Relaxed structures from a DFT study of these cases:
- tetrakis(dimethylamido)hafnium adsorbed on a full inhibitor layer of bis(dimethylamino)dimethylsilane (bound by SiMe2(NMe2)2 + 2 H* → SiC4H13N* + C2H7N; 2.0 per nm²) on amorphous WO3 with 4.1 OH per nm² (a model of tungsten's native oxide)
- the reaction [C4H12NSi]H* + Hf(NMe2)4 → [C4H12NSi]Hf(NMe2)3* + HNMe2 (Hf(NMe2)4 = tetrakis(dimethylamido)hafnium) at a full inhibitor layer of bis(dimethylamino)dimethylsilane (bound by SiMe2(NMe2)2 + 2 H* → SiC4H13N* + C2H7N; 2.0 per nm²) on amorphous WO3 with 4.1 OH per nm² (a model of tungsten's native oxide)
- tetrakis(dimethylamido)hafnium adsorbed on a full inhibitor layer of bis(dimethylamino)dimethylsilane (bound by SiMe2(NMe2)2 + 2 H* → SiC4H13N* + C2H7N; 2.0 per nm²), less one molecule per cell, on amorphous WO3 with 4.1 OH per nm² (a model of tungsten's native oxide)
- the reaction [C4H12NSi]H* + Hf(NMe2)4 → [C4H12NSi]Hf(NMe2)3* + HNMe2 (Hf(NMe2)4 = tetrakis(dimethylamido)hafnium) at a full inhibitor layer of bis(dimethylamino)dimethylsilane (bound by SiMe2(NMe2)2 + 2 H* → SiC4H13N* + C2H7N; 2.0 per nm²), less one molecule per cell, on amorphous WO3 with 4.1 OH per nm² (a model of tungsten's native oxide)
- the reaction O-H* + Hf(NMe2)4 → O-Hf(NMe2)3* + HNMe2 (Hf(NMe2)4 = tetrakis(dimethylamido)hafnium) at a full inhibitor layer of bis(dimethylamino)dimethylsilane (bound by SiMe2(NMe2)2 + 2 H* → SiC4H13N* + C2H7N; 2.0 per nm²), less one molecule per cell, on amorphous WO3 with 4.1 OH per nm² (a model of tungsten's native oxide)

They can include metastable forms and reference structures, such as a clean host or a free molecule. Learned potentials proposed many of the starting structures, and made any amorphous part.

A slab (C20H63HfN7O75Si3W24), relaxed in r2SCAN+rVV10 with the first 41 atoms held:
193
Lattice="13 0 0 -6.5 11.2583 0 0 0 32.5" pbc="T T F"
O 9.265 6.312 6
O 4.03 7.802 6.834
O 5.083 1.396 6.901
O 6.802 7.093 6.996
W 8.525 6.497 7.505
O 9.619 2.319 7.848
W 5.19 7.299 7.954
O -4.59 11.031 8.09
O 8.461 4.839 8.161
O -3.351 7.589 8.39
W 5.209 1.922 8.495
O -0.436 8.037 8.541
O 4.078 3.421 8.591
O 6.772 2.964 8.651
O 0 2.267 8.779
O 4.562 5.848 8.786
O 1.914 5.646 9.039
W 8.707 3.062 9.056
O 5.324 8.605 9.173
O 6.236 0.538 9.312
O -2.498 9.727 9.434
O 3.776 1.086 9.534
O 7.17 6.813 9.628
W -1.751 8.041 9.59
W 3.143 4.679 9.686
W -3.952 10.958 9.659
O -5.116 9.355 10.006
O -2.032 6.262 10.066
O 8.383 1.628 10.191
O 9.856 3.882 10.182
O 2.038 3.284 10.321
W 0.402 2.379 10.408
O 1.269 0.734 10.642
W 6.707 8.163 10.662
O -0.513 4.042 10.75
W 7.045 0.512 11.014
O 11.819 1.503 11.228
O 2.555 7.682 11.188
O 1.342 10.29 11.179
O 3.686 5.254 11.291
O -0.996 8.367 11.286
O 5.679 9.842 11.328
W -1.927 4.959 11.425
O 5.264 7.321 11.634
O 5.406 0.151 11.776
O -3.494 10.367 11.793
O 9.195 5.688 11.987
O 7.75 7.907 12.195
W 5.111 11.247 12.22
O -1.029 6.075 12.447
W 3.573 7.055 12.396
O 3.27 1.667 12.528
O 7.287 1.663 12.544
O 3.451 11.034 12.721
O 0.61 2.777 12.808
O 10.559 3.717 12.796
W 3.891 0.139 12.928
W 8.759 6.783 13.321
O -2.735 7.716 13.273
W -0.747 8.232 13.276
O 1.011 8.949 13.286
O 2.225 6.087 13.471
O 3.576 8.485 13.578
O 12.604 0.008 13.681
O -1.45 9.752 13.848
O 4.535 5.826 13.955
O 7.143 6.078 14.046
O 5.301 1.041 14.213
W 6.85 1.906 14.346
O 6.239 3.584 14.27
O 2.707 3.414 14.386
W 2.313 9.795 14.382
W 0.808 3.198 14.495
O 9.632 5.444 14.545
O -3.727 11 14.529
O 7.953 0.126 14.56
O 8.688 2.817 14.591
W 10.231 3.712 14.661
O -0.846 4.041 14.74
O -0.516 7.317 14.722
O 10.963 1.818 14.914
O -4.622 8.161 14.922
W 2.987 5.216 14.971
O 4.004 10.472 15.34
W 6.073 5.315 15.375
O 0.546 1.731 15.485
O 1.243 4.812 15.617
W -4.554 9.794 15.595
W 11.826 0.424 15.661
O 1.794 9.02 15.808
O 4.484 4.456 15.98
O 6.775 10.302 16.032
H -0.84 5.94 16.098
O 6.773 1.859 16.279
O 3.031 6.527 16.312
O 5.575 6.882 16.342
H -1.947 7.904 16.377
H -1.178 11.018 16.355
O 7.27 4.776 16.486
O 10.328 3.868 16.604
H -3.148 6.62 16.614
H 0.226 10.066 16.879
H 3.474 1.395 17.042
C -2.255 7.089 17.024
N -1.145 6.095 17.078
O -3.683 9.664 17.076
H 0.345 7.573 17.197
C -0.725 10.496 17.194
O 11.7 0.724 17.347
H 2.517 11.205 17.328
Si 4.255 7.018 17.351
H 9.559 1.604 17.501
H 0.413 3.365 17.502
H 2.537 2.779 17.585
H 4.165 9.512 17.554
H -1.4 9.724 17.552
H 0.865 5.971 17.709
Si 7.21 1.566 17.785
Si -1.764 4.497 17.778
C 0.046 6.683 17.75
H 2.612 8.738 17.823
C 8.884 0.853 17.919
C 3.36 2.112 17.869
H 4.261 2.722 17.917
H 6.666 8.789 17.925
H 7.602 6.638 17.988
H -2.452 7.454 18.03
C 3.682 8.652 18.012
N 6.022 0.203 18.306
C -0.3 3.525 18.309
H -4.538 11.025 18.452
H 5.112 0.617 18.563
H -0.658 2.546 18.633
H 7.369 3.831 18.581
H 5.229 5.125 18.618
H 1.015 1.253 18.678
C 4.36 5.771 18.739
N 6.471 8.219 18.741
H 3.472 5.133 18.763
H -0.213 6.93 18.781
H 9.215 0.66 18.941
C 7.503 7.217 18.908
C 6.924 2.924 18.997
H 9.238 5.363 18.952
C 1.851 0.664 19.065
N 3.09 1.449 19.134
H 0.212 4.01 19.143
H 3.869 8.683 19.085
H 5.872 3.122 19.195
C -2.811 4.922 19.246
H 8.483 7.645 19.172
H 0.943 10.226 19.243
C 0.03 10.754 19.511
H 4.451 6.282 19.7
H 7.212 6.529 19.71
H 5.697 9.93 19.659
H 9.976 3.999 19.793
H 7.407 2.695 19.95
H -2.306 5.601 19.939
C 6.32 9.07 19.908
H -3.067 9.638 19.896
H -0.721 10.049 19.858
H 1.549 0.305 20.068
H 6.735 0.22 20.299
H 7.279 9.44 20.299
H 5.832 8.508 20.712
H 0.309 2.095 20.827
C -2.927 9.456 20.965
Hf 3.411 1.385 21.137
H -2.027 8.829 21.092
H 4.164 4.149 21.255
H 5.925 4.215 21.318
H -3.775 8.846 21.312
N -2.823 10.695 21.698
N 5.073 2.336 21.828
C 0.499 2.43 21.847
C 5.039 3.788 21.807
H 0.215 3.493 21.904
H 7.161 2.154 22.139
N 1.882 2.23 22.218
H -0.184 1.88 22.514
H 6.188 0.747 22.616
C 6.201 1.839 22.579
H 4.985 4.205 22.825
C -2.728 10.455 23.125
H -1.822 9.884 23.382
H -3.592 9.89 23.506
H 6.196 2.212 23.615
C 2.112 2.67 23.58
H 3.817 0.14 23.68
H 1.852 3.733 23.709
H 3.164 2.557 23.859
H 1.508 2.1 24.303

A slab (C20H63HfN7O75Si3W24), relaxed in r2SCAN+rVV10 with the first 41 atoms held:
193
Lattice="13 0 0 -6.5 11.2583 0 0 0 32.5" pbc="T T F"
O 9.265 6.312 6
O 4.03 7.802 6.834
O 5.083 1.396 6.901
O 6.802 7.093 6.996
W 8.525 6.497 7.505
O 9.619 2.319 7.848
W 5.19 7.299 7.954
O -4.59 11.031 8.09
O 8.461 4.839 8.161
O -3.351 7.589 8.39
W 5.209 1.922 8.495
O -0.436 8.037 8.541
O 4.078 3.421 8.591
O 6.772 2.964 8.651
O 0 2.267 8.779
O 4.562 5.848 8.786
O 1.914 5.646 9.039
W 8.707 3.062 9.056
O 5.324 8.605 9.173
O 6.236 0.538 9.312
O -2.498 9.727 9.434
O 3.776 1.086 9.534
O 7.17 6.813 9.628
W -1.751 8.041 9.59
W 3.143 4.679 9.686
W -3.952 10.958 9.659
O -5.116 9.355 10.006
O -2.032 6.262 10.066
O 8.383 1.628 10.191
O 9.856 3.882 10.182
O 2.038 3.284 10.321
W 0.402 2.379 10.408
O 1.269 0.734 10.642
W 6.707 8.163 10.662
O -0.513 4.042 10.75
W 7.045 0.512 11.014
O 11.819 1.503 11.228
O 2.555 7.682 11.188
O 1.342 10.29 11.179
O 3.686 5.254 11.291
O -0.996 8.367 11.286
O 5.694 9.854 11.316
W -1.922 4.968 11.412
O 5.266 7.316 11.626
O 5.39 0.128 11.762
O -3.509 10.334 11.784
O 9.209 5.699 11.992
O 7.743 7.901 12.205
W 5.136 11.242 12.233
W 3.574 7.042 12.386
O 7.187 1.727 12.482
O -1.04 6.093 12.465
O 3.244 1.604 12.607
O 10.585 3.717 12.747
O 3.48 10.964 12.731
W 3.9 0.069 12.932
O 0.595 2.835 12.863
W 8.709 6.753 13.332
W -0.79 8.143 13.312
O 1.007 8.844 13.257
O -2.764 7.682 13.39
O 2.236 6.068 13.469
O 3.606 8.461 13.567
O 6.151 11.213 13.678
O -1.437 9.72 13.804
O 4.552 5.809 14
O 7.178 5.942 14.017
O 5.288 0.987 14.251
W 6.821 1.917 14.317
W 2.27 9.764 14.267
O 7.935 0.081 14.368
O 8.657 2.784 14.405
O 2.699 3.462 14.383
O 6.14 3.521 14.374
O -3.754 10.879 14.541
W 0.758 3.245 14.559
W 10.198 3.66 14.592
O 9.618 5.388 14.58
O 10.982 1.768 14.652
O -0.887 4.062 14.793
O -0.49 7.338 14.8
O 8.246 8.132 14.942
W 2.982 5.22 14.98
O 3.986 10.467 15.358
O 0.519 1.755 15.513
W 6.045 5.49 15.484
W 11.755 0.468 15.629
W -4.693 9.768 15.612
O 1.275 4.787 15.735
O 1.828 9.088 15.783
H 3.51 1.388 15.929
H -1.504 10.537 16.008
O 4.422 4.581 16.124
O 6.666 10.38 16.083
O 2.941 6.716 16.181
O 5.823 7.044 16.208
O 7.012 1.705 16.261
H -1.676 6.25 16.337
O 10.159 3.549 16.509
H -2.739 7.654 16.499
O 7.195 4.76 16.59
H 8.929 5.727 16.773
H 3.927 9.185 16.787
H -0.053 9.975 16.788
H 4.823 3.014 16.921
C -0.956 10.575 16.948
C 3.366 1.62 16.98
C -2.312 6.805 17.022
H 2.578 2.366 17.08
O -3.864 9.63 17.115
H 0.423 7.642 17.23
O 11.467 0.956 17.259
Si 6.111 1.005 17.383
H 3.101 0.718 17.531
N 4.633 2.184 17.525
N -3.406 5.935 17.538
H -0.353 4.774 17.737
Si 2.774 7.294 17.666
H -1.555 10.102 17.727
N 3.734 8.916 17.767
H 2.008 10.116 17.761
Si 10.255 4.242 17.942
H -1.726 7.155 17.87
H 5.666 8.101 18.025
C 1.005 7.548 18.148
H 8.55 7.612 18.264
C 2.925 10.031 18.333
H 3.502 10.951 18.252
H 5.525 9.843 18.377
C -1.004 4.392 18.527
C 5.047 8.868 18.481
H 4.619 5.933 18.632
C 8.8 6.604 18.595
H 0.594 1.293 18.745
H 8.092 3.541 18.741
H 0.674 6.656 18.684
H -0.679 3.375 18.758
H 7.892 6.029 18.764
H 0.811 8.412 18.784
C 4.401 2.722 18.887
H 3.481 3.301 18.88
C 3.605 6.21 18.925
H 7.899 0.638 18.996
H 3.006 5.3 19
C 6.866 0.974 19.086
H 5.229 3.366 19.172
C 9.095 3.516 19.172
H 9.375 2.475 19.344
H -0.892 4.998 19.43
H 2.709 9.811 19.38
H -3.606 6.66 19.508
H 4.871 8.667 19.536
H 4.305 1.902 19.598
H 6.888 1.921 19.618
H -4.291 9.734 19.639
H 6.333 0.244 19.703
H 11.375 0.928 19.694
H -2.772 10.617 19.692
H 2.021 1.046 19.771
C 0.986 1.394 19.768
H 3.627 6.665 19.918
H 0.998 2.468 20.014
H 9.098 4.035 20.133
H -2.804 8.895 20.098
C -3.357 9.84 20.21
N 0.2 0.637 20.722
C 11.803 1.023 20.7
H 6.234 6.992 20.673
H 11.669 2.07 21.018
H 7.871 7.463 21.164
H 11.216 0.4 21.384
C 6.834 7.401 21.502
N -3.609 10.175 21.595
H 4.285 8.326 21.67
N 6.366 8.7 21.929
H -1.757 11.129 21.943
Hf -5.579 10.465 21.969
H 6.794 6.664 22.32
C 5.014 8.64 22.437
H -1.795 9.41 22.362
C -2.396 10.333 22.358
H 4.693 9.618 22.812
H 0.348 1.958 23.335
H 4.923 7.926 23.271
H -2.627 10.593 23.392
N -5.83 11.21 23.843
C 0.377 1.318 24.219
H -0.594 1.399 24.731
H 7.389 9.297 24.689
H 1.137 1.72 24.905
C -5.806 10.33 24.994
H 6.235 10.341 25.536
H -5.024 10.62 25.712

A slab (C20H63HfN7O75Si3W24), relaxed in r2SCAN+rVV10 with the first 41 atoms held:
193
Lattice="13 0 0 -6.5 11.2583 0 0 0 32.5" pbc="T T F"
O 9.265 6.312 6
O 4.03 7.802 6.834
O 5.083 1.396 6.901
O 6.802 7.093 6.996
W 8.525 6.497 7.505
O 9.619 2.319 7.848
W 5.19 7.299 7.954
O -4.59 11.031 8.09
O 8.461 4.839 8.161
O -3.351 7.589 8.39
W 5.209 1.922 8.495
O -0.436 8.037 8.541
O 4.078 3.421 8.591
O 6.772 2.964 8.651
O 0 2.267 8.779
O 4.562 5.848 8.786
O 1.914 5.646 9.039
W 8.707 3.062 9.056
O 5.324 8.605 9.173
O 6.236 0.538 9.312
O -2.498 9.727 9.434
O 3.776 1.086 9.534
O 7.17 6.813 9.628
W -1.751 8.041 9.59
W 3.143 4.679 9.686
W -3.952 10.958 9.659
O -5.116 9.355 10.006
O -2.032 6.262 10.066
O 8.383 1.628 10.191
O 9.856 3.882 10.182
O 2.038 3.284 10.321
W 0.402 2.379 10.408
O 1.269 0.734 10.642
W 6.707 8.163 10.662
O -0.513 4.042 10.75
W 7.045 0.512 11.014
O 11.819 1.503 11.228
O 2.555 7.682 11.188
O 1.342 10.29 11.179
O 3.686 5.254 11.291
O -0.996 8.367 11.286
O 5.695 9.853 11.316
W -1.921 4.968 11.412
O 5.266 7.317 11.627
O 5.39 0.126 11.762
O -3.508 10.332 11.785
O 9.21 5.697 11.997
O 7.743 7.903 12.209
W 5.137 11.243 12.232
W 3.574 7.043 12.387
O 7.189 1.726 12.48
O -1.039 6.093 12.462
O 3.243 1.602 12.605
O 3.482 10.968 12.732
O 10.588 3.718 12.75
W 3.901 0.068 12.932
O 0.587 2.831 12.865
W 8.712 6.758 13.333
W -0.788 8.149 13.309
O 1.007 8.857 13.258
O -2.762 7.685 13.384
O 2.233 6.073 13.473
O 3.603 8.461 13.569
O 6.151 11.218 13.677
O -1.439 9.721 13.813
O 4.549 5.81 13.998
O 7.183 5.948 14.023
O 5.29 0.992 14.246
W 6.821 1.923 14.313
W 2.269 9.768 14.278
O 7.938 0.089 14.38
O 8.657 2.791 14.4
O 2.695 3.466 14.368
O 6.141 3.529 14.361
O -3.751 10.885 14.545
W 0.758 3.241 14.56
W 10.199 3.663 14.595
O 9.625 5.395 14.588
O 10.98 1.77 14.662
O -0.886 4.059 14.802
O -0.483 7.33 14.786
W 2.981 5.218 14.979
O 8.266 8.13 14.96
O 3.992 10.464 15.36
O 0.524 1.75 15.514
W 6.045 5.486 15.483
W 11.758 0.467 15.629
W -4.683 9.772 15.618
O 1.28 4.775 15.744
O 1.824 9.091 15.791
H 3.592 1.489 15.899
H -1.516 10.561 16.033
O 4.42 4.573 16.117
O 6.671 10.375 16.077
O 2.939 6.711 16.192
O 5.811 7.039 16.209
O 7.003 1.727 16.257
H -1.593 6.283 16.353
O 10.144 3.549 16.513
H -2.618 7.712 16.55
O 7.187 4.759 16.596
H 9.025 5.789 16.703
H 3.975 9.159 16.793
H -0.038 9.999 16.759
C 3.407 1.654 16.957
H 4.856 3.05 17.049
C -2.225 6.831 17.047
C -0.941 10.588 16.957
H 2.616 2.395 17.074
O -3.857 9.653 17.126
O 11.471 0.949 17.261
H 3.124 0.721 17.442
Si 6.137 1.014 17.396
N -3.355 5.974 17.507
N 4.652 2.182 17.587
H 0.58 8.02 17.616
H -0.338 4.693 17.706
Si 2.904 7.236 17.703
H -1.514 10.101 17.747
N 3.803 8.891 17.777
H 2.003 9.985 17.833
Si 10.256 4.265 17.934
H -1.645 7.132 17.919
H 5.772 8.164 18.007
H -4.407 7.659 18.2
H 3.472 10.925 18.199
C 1.184 7.471 18.337
C 2.956 9.976 18.348
H 0.76 6.468 18.428
H 5.554 9.894 18.387
C -0.999 4.365 18.514
H 4.849 5.925 18.534
C 8.811 6.645 18.532
C 5.124 8.897 18.479
H 0.546 1.197 18.69
H 7.89 6.08 18.652
H -0.713 3.343 18.775
H 8.081 3.616 18.76
H 7.989 0.684 18.932
H 3.284 5.195 18.918
C 3.834 6.137 18.873
C 4.376 2.591 18.986
H 3.426 3.123 19.017
C 6.948 0.975 19.071
C 9.085 3.594 19.186
H 5.168 3.244 19.344
H 1.131 7.95 19.317
H 9.357 2.558 19.395
H -0.854 4.996 19.394
H 2.818 9.787 19.413
H -3.636 6.683 19.471
H 4.967 8.67 19.532
H 4.307 1.709 19.622
H 6.952 1.913 19.62
H 6.469 0.212 19.692
H 1.997 0.936 19.676
H 11.349 0.859 19.7
C 0.97 1.305 19.699
H -4.225 9.671 19.663
H -2.704 10.547 19.735
H 1.01 2.382 19.928
H 3.865 6.546 19.886
H 9.099 4.146 20.128
H -2.756 8.836 20.184
C -3.307 9.786 20.256
N 0.199 0.579 20.689
C 11.805 0.974 20.692
H 6.329 6.948 20.67
H 11.685 2.029 20.988
H 7.943 7.444 21.209
H 11.231 0.373 21.407
C 6.897 7.366 21.517
H 4.328 8.243 21.627
N -3.595 10.156 21.625
N 6.396 8.656 21.931
Hf -5.573 10.438 21.965
H -1.745 11.102 22.005
H 6.846 6.627 22.333
C 5.034 8.571 22.409
C -2.403 10.321 22.418
H -1.811 9.394 22.461
H 4.688 9.543 22.776
H 4.939 7.856 23.241
H 0.166 1.917 23.31
H -2.661 10.608 23.439
N -5.858 11.202 23.824
C 0.254 1.286 24.196
H -0.713 1.299 24.722
H 7.519 9.315 24.674
H 0.991 1.749 24.87
C -5.751 10.331 24.978
H 6.3 10.269 25.533
H -4.984 10.683 25.684

A slab (C20H63HfN7O75Si3W24), relaxed in r2SCAN+rVV10 with the first 41 atoms held:
193
Lattice="13 0 0 -6.5 11.2583 0 0 0 32.5" pbc="T T F"
O 9.265 6.312 6
O 4.03 7.802 6.834
O 5.083 1.396 6.901
O 6.802 7.093 6.996
W 8.525 6.497 7.505
O 9.619 2.319 7.848
W 5.19 7.299 7.954
O -4.59 11.031 8.09
O 8.461 4.839 8.161
O -3.351 7.589 8.39
W 5.209 1.922 8.495
O -0.436 8.037 8.541
O 4.078 3.421 8.591
O 6.772 2.964 8.651
O 0 2.267 8.779
O 4.562 5.848 8.786
O 1.914 5.646 9.039
W 8.707 3.062 9.056
O 5.324 8.605 9.173
O 6.236 0.538 9.312
O -2.498 9.727 9.434
O 3.776 1.086 9.534
O 7.17 6.813 9.628
W -1.751 8.041 9.59
W 3.143 4.679 9.686
W -3.952 10.958 9.659
O -5.116 9.355 10.006
O -2.032 6.262 10.066
O 8.383 1.628 10.191
O 9.856 3.882 10.182
O 2.038 3.284 10.321
W 0.402 2.379 10.408
O 1.269 0.734 10.642
W 6.707 8.163 10.662
O -0.513 4.042 10.75
W 7.045 0.512 11.014
O 11.819 1.503 11.228
O 2.555 7.682 11.188
O 1.342 10.29 11.179
O 3.686 5.254 11.291
O -0.996 8.367 11.286
O 5.682 9.836 11.298
W -1.926 4.96 11.418
O 5.263 7.313 11.627
O 5.395 0.152 11.772
O -3.498 10.341 11.798
O 9.194 5.698 11.983
O 7.732 7.903 12.21
W 5.115 11.234 12.2
W 3.573 7.038 12.386
O 7.264 1.67 12.54
O -1.04 6.091 12.45
O 3.256 1.612 12.609
O 3.457 10.997 12.681
O 0.641 2.793 12.774
O 10.559 3.723 12.766
W 3.903 0.079 12.948
W 8.741 6.771 13.324
O -2.764 7.72 13.313
W -0.749 8.174 13.283
O 1.019 8.852 13.278
O 2.241 6.07 13.463
O 3.595 8.457 13.587
O 6.118 11.228 13.656
O -1.416 9.726 13.818
O 4.555 5.801 13.971
O 7.156 6.004 14.052
O 5.311 0.993 14.247
W 6.866 1.841 14.368
O 2.721 3.427 14.402
O 6.218 3.518 14.356
W 2.307 9.745 14.359
O 7.95 0.076 14.458
W 0.818 3.223 14.462
O 9.644 5.433 14.546
O 8.695 2.822 14.561
W 10.238 3.704 14.635
O -3.71 10.899 14.575
O 10.977 1.811 14.747
O -0.824 4.072 14.687
O -0.552 7.294 14.757
O 8.301 8.127 14.95
W 3.007 5.233 14.989
O 3.968 10.488 15.295
O 0.525 1.752 15.432
W 6.101 5.254 15.402
W 11.781 0.446 15.6
O 1.262 4.843 15.617
W -4.63 9.755 15.626
O 1.781 9.03 15.814
O 4.472 4.466 16.038
O 6.717 10.342 16.015
H -0.86 5.928 16.098
O 6.948 1.699 16.275
O 3.066 6.625 16.266
O 5.655 6.835 16.366
H -0.167 10.329 16.376
O 7.306 4.718 16.505
H -2.091 7.812 16.464
H 4.923 0.081 16.645
O 10.426 3.783 16.566
H -3.194 6.43 16.628
H 2.254 1.449 16.913
H 3.993 1.785 16.956
N -1.161 6.036 17.087
C -2.341 6.945 17.069
C -0.906 10.63 17.121
H 0.211 7.621 17.233
O -3.833 9.62 17.161
O 11.597 0.839 17.26
Si 4.298 7.118 17.276
H 3.381 9.425 17.274
H -1.471 9.747 17.414
H 0.683 3.566 17.468
C 3.092 1.72 17.562
Si -1.646 4.377 17.748
H 0.867 6.044 17.661
C -0.003 6.688 17.754
C 4.113 8.867 17.846
H 5.069 9.383 17.794
Si 7.112 1.506 17.868
H 9.381 0.543 18.047
H 9.375 2.292 17.993
H 2.887 2.709 17.971
H 1.278 9.746 17.984
H 5.262 3.117 18.097
H -2.574 7.244 18.089
C -0.093 3.508 18.227
H -3.155 11.095 18.175
N -0.227 11.215 18.315
C 8.861 1.428 18.415
H -0.325 2.459 18.415
H 7.811 6.438 18.356
H 6.802 3.77 18.576
H 4.592 5.019 18.594
H 7.493 8.74 18.649
H 1.144 0.343 18.663
N 3.24 0.734 18.66
C 6.16 2.889 18.673
C 4.196 6.015 18.772
H -0.251 6.873 18.8
C 0.7 10.16 18.813
H 3.809 8.849 18.898
H 9.288 4.88 19
H 0.289 3.958 19.149
H 3.142 5.914 19.055
H -2.252 9.259 19.112
N 6.916 8.116 19.203
C -2.677 4.662 19.262
C 7.571 6.834 19.345
H 0.122 9.349 19.265
C 1.944 0.597 19.368
H 8.949 1.454 19.503
H 4.725 6.459 19.616
H 1.377 10.563 19.559
H 5.905 2.84 19.738
H 3.397 3.306 19.743
H 6.891 6.125 19.826
H 1.696 1.537 19.856
H 10.336 3.752 19.867
H -2.294 5.474 19.887
H 8.489 6.864 19.957
H -4.476 11.077 20.127
H -3.506 8.756 20.233
C -2.44 9.015 20.159
Hf 5.05 0.604 20.272
H 6.118 9.709 20.289
H -1.865 8.104 20.398
C 6.562 8.728 20.465
C 3.434 3.282 20.83
H 5.815 8.109 20.973
N -2.088 10.107 21.037
H 2.398 3.329 21.202
H 3.932 4.208 21.156
H 7.41 8.848 21.166
N 4.128 2.112 21.316
N 6.744 0.755 21.454
H 8.369 2.119 21.579
H 6.759 2.859 21.62
H 0.528 9.943 21.716
H 2.032 10.885 21.697
C 7.336 1.989 21.936
C 0.976 10.892 22.013
C -2.329 9.759 22.42
H -3.393 9.555 22.606
H -1.77 8.854 22.702
C 4.179 2.152 22.766
H 7.38 2.002 23.036
H 4.566 3.12 23.121
H -2.017 10.564 23.085
H 0.979 10.937 23.113
H 4.833 1.373 23.158
H 3.181 2.021 23.21

A slab (C18H56HfN6O75Si3W24), relaxed in r2SCAN+rVV10 with the first 41 atoms held:
183
Lattice="13 0 0 -6.5 11.2583 0 0 0 32.5" pbc="T T F"
O 9.265 6.312 6
O 4.03 7.802 6.834
O 5.083 1.396 6.901
O 6.802 7.093 6.996
W 8.525 6.497 7.505
O 9.619 2.319 7.848
W 5.19 7.299 7.954
O -4.59 11.031 8.09
O 8.461 4.839 8.161
O -3.351 7.589 8.39
W 5.209 1.922 8.495
O -0.436 8.037 8.541
O 4.078 3.421 8.591
O 6.772 2.964 8.651
O 0 2.267 8.779
O 4.562 5.848 8.786
O 1.914 5.646 9.039
W 8.707 3.062 9.056
O 5.324 8.605 9.173
O 6.236 0.538 9.312
O -2.498 9.727 9.434
O 3.776 1.086 9.534
O 7.17 6.813 9.628
W -1.751 8.041 9.59
W 3.143 4.679 9.686
W -3.952 10.958 9.659
O -5.116 9.355 10.006
O -2.032 6.262 10.066
O 8.383 1.628 10.191
O 9.856 3.882 10.182
O 2.038 3.284 10.321
W 0.402 2.379 10.408
O 1.269 0.734 10.642
W 6.707 8.163 10.662
O -0.513 4.042 10.75
W 7.045 0.512 11.014
O 11.819 1.503 11.228
O 2.555 7.682 11.188
O 1.342 10.29 11.179
O 3.686 5.254 11.291
O -0.996 8.367 11.286
O 5.697 9.836 11.325
W -1.928 4.96 11.425
O 5.262 7.308 11.617
O 5.41 0.144 11.783
O -3.49 10.354 11.8
O 9.19 5.715 12.011
O 7.724 7.901 12.218
W 5.119 11.24 12.216
O -1.04 6.095 12.444
W 3.577 7.04 12.383
O 7.275 1.695 12.521
O 3.288 1.642 12.56
O 3.458 10.997 12.692
O 0.604 2.751 12.805
O 10.559 3.738 12.785
W 3.898 0.107 12.947
W 8.749 6.798 13.349
O -2.756 7.739 13.311
W -0.74 8.203 13.273
O 1.025 8.88 13.268
O 2.235 6.06 13.436
O 3.595 8.457 13.583
O 12.596 0.002 13.683
O -1.416 9.741 13.835
O 4.559 5.813 13.97
O 7.172 6.05 14.144
O 5.324 1.01 14.239
W 6.88 1.854 14.339
O 2.693 3.414 14.347
O 6.224 3.532 14.337
W 2.323 9.761 14.348
O 7.957 0.092 14.441
W 0.795 3.198 14.488
O 8.697 2.855 14.551
O 9.656 5.466 14.565
O -3.729 10.977 14.554
W 10.24 3.732 14.66
O -0.83 4.083 14.698
O -0.515 7.296 14.725
O 10.968 1.838 14.821
W 2.992 5.202 14.945
O -4.673 8.209 14.964
O 3.98 10.491 15.291
W 6.086 5.233 15.416
O 0.502 1.757 15.509
O 1.259 4.806 15.621
W 11.764 0.463 15.676
W -4.612 9.837 15.651
O 1.803 9.042 15.805
O 4.43 4.434 15.991
H -0.788 5.974 16.069
O 6.727 10.406 16.079
O 7.004 1.713 16.243
O 3.004 6.603 16.229
O 5.597 6.758 16.448
H -1.93 7.907 16.414
H -0.282 10.397 16.396
O 10.409 3.869 16.597
O 7.226 4.64 16.562
H -3.094 6.586 16.627
H 4.841 0.039 17.037
C -2.21 7.067 17.043
N -1.076 6.098 17.06
H 0.417 7.576 17.127
O -3.729 9.731 17.129
H 3.825 9.444 17.175
O 11.446 0.829 17.323
Si 4.198 7.007 17.294
C -0.837 10.629 17.307
H 0.67 3.522 17.49
H 4.602 2.63 17.642
H 1.905 10.51 17.61
Si -1.624 4.466 17.744
H 0.929 5.995 17.713
C 0.111 6.709 17.714
H -1.254 9.702 17.713
Si 6.901 1.744 17.838
C 4.15 8.733 17.928
H 2.857 1.066 17.967
H 8.1 7.318 18.081
H -2.406 7.405 18.06
C -0.122 3.517 18.236
H 5.162 9.011 18.242
N 6.551 0.017 18.322
H 9.328 1.714 18.323
H -0.412 2.482 18.428
C 5.411 2.706 18.369
H 8.584 3.31 18.38
H 5.729 3.75 18.358
H 3.747 4.839 18.442
C 1.282 10.468 18.504
C 8.451 2.267 18.668
H -0.16 7.001 18.731
H 1.017 9.423 18.671
C 3.96 5.859 18.756
H 3.484 8.799 18.792
H 1.462 0.579 18.924
C 2.414 1.126 18.962
H -4.997 9.472 18.96
H 9.479 5.352 19.109
H 6.745 6.83 19.082
C 7.632 7.468 19.053
H 2.185 2.178 19.173
H 0.274 3.948 19.161
N 7.242 8.851 19.205
C -2.547 4.9 19.295
H 3.095 6.23 19.317
H 5.01 2.522 19.369
H 4.807 5.841 19.447
H 1.857 10.847 19.351
H 8.377 2.205 19.756
H 8.318 7.114 19.844
H 10.304 3.998 19.89
H -1.95 5.59 19.898
N 3.306 0.575 19.961
Hf 5.221 0.01 20.081
H -2.402 7.605 20.499
H -3.329 9.105 20.511
C 6.666 9.141 20.496
H 6.377 10.193 20.549
H 5.755 8.545 20.622
N -1.252 9.358 20.753
H -0.027 7.645 20.905
C -2.474 8.598 20.961
H 0.823 9.176 21.1
C 2.721 0.559 21.292
C -0.114 8.66 21.318
H -4.655 11.16 21.344
H 7.327 8.909 21.353
N 6.167 1.157 21.456
H 2.415 1.565 21.614
H 4.67 2.637 21.568
H 1.359 11.17 21.646
H 6.317 3.233 21.811
H 3.444 0.188 22.035
H 8.158 1.616 21.99
C 5.638 2.391 22.007
H -2.681 8.443 22.03
C 7.421 0.807 22.092
H -0.198 8.559 22.41
H 5.506 2.319 23.096
H 7.292 0.614 23.167
